Relaxed point defects in Sm2ScSi2 (P4/mbm)

Each is one defect in a periodic cell, named by the atoms that it adds and removes. Nearby atoms may have rearranged, and its site needn't be the most stable one. Unless it was free, the lattice is the bulk crystal's, which may come from another functional.

One interstitial N atom (NSc12Si24Sm24, net moment 4.8 μB), relaxed in r2SCAN with the lattice free:
61
Lattice="-7.3253 -7.3253 0 -7.3253 7.3253 0 0 0 -13.0648" pbc="T T T"
Sc -14.634 0.002 -12.982
Sm -8.54 -5.033 -10.904
Sm -6.01 -2.369 -10.904
Sm -9.679 -1.297 -10.904
Sm -2.274 -1.23 -10.904
N -14.634 0.002 -10.904
Sm -12.343 1.233 -10.904
Sm -4.938 1.3 -10.904
Sm -8.607 2.372 -10.904
Sm -6.077 5.036 -10.904
Sc -14.634 0.002 -8.827
Si -6.415 -4.5 -8.704
Sc -10.971 -3.661 -8.728
Si -8.179 -2.798 -8.728
Si -11.81 -0.892 -8.704
Si -4.509 -0.869 -8.728
Sc -7.308 0.002 -8.727
Si -10.108 0.872 -8.728
Si -2.807 0.895 -8.704
Si -6.438 2.801 -8.728
Sc -10.971 3.664 -8.728
Si -8.202 4.503 -8.704
Sm -8.598 -4.96 -6.553
Sm -2.347 -1.288 -6.553
Sm -12.27 1.292 -6.553
Sm -6.018 4.963 -6.553
Sm -6.009 -2.362 -6.547
Sm -9.672 -1.297 -6.547
Sm -4.944 1.301 -6.547
Sm -8.607 2.366 -6.547
Si -6.435 -4.53 -4.372
Sc -10.971 -3.661 -4.372
Si -8.176 -2.794 -4.372
Si -11.84 -0.871 -4.372
Si -4.513 -0.866 -4.372
Sc -14.634 0.002 -4.372
Sc -7.308 0.002 -4.372
Si -10.104 0.869 -4.372
Si -2.776 0.875 -4.372
Si -6.441 2.797 -4.372
Sc -10.971 3.664 -4.372
Si -8.181 4.534 -4.372
Sm -8.598 -4.96 -2.191
Sm -6.009 -2.362 -2.197
Sm -9.672 -1.297 -2.197
Sm -2.347 -1.288 -2.191
Sm -12.27 1.292 -2.191
Sm -4.944 1.301 -2.197
Sm -8.607 2.366 -2.197
Sm -6.018 4.963 -2.191
Si -6.415 -4.5 -0.04
Sc -10.971 -3.661 -0.016
Si -8.179 -2.798 -0.016
Si -11.81 -0.892 -0.04
Si -4.509 -0.869 -0.016
Sc -7.308 0.002 -0.017
Si -10.108 0.872 -0.016
Si -2.807 0.895 -0.04
Si -6.438 2.801 -0.016
Sc -10.971 3.664 -0.016
Si -8.202 4.503 -0.04
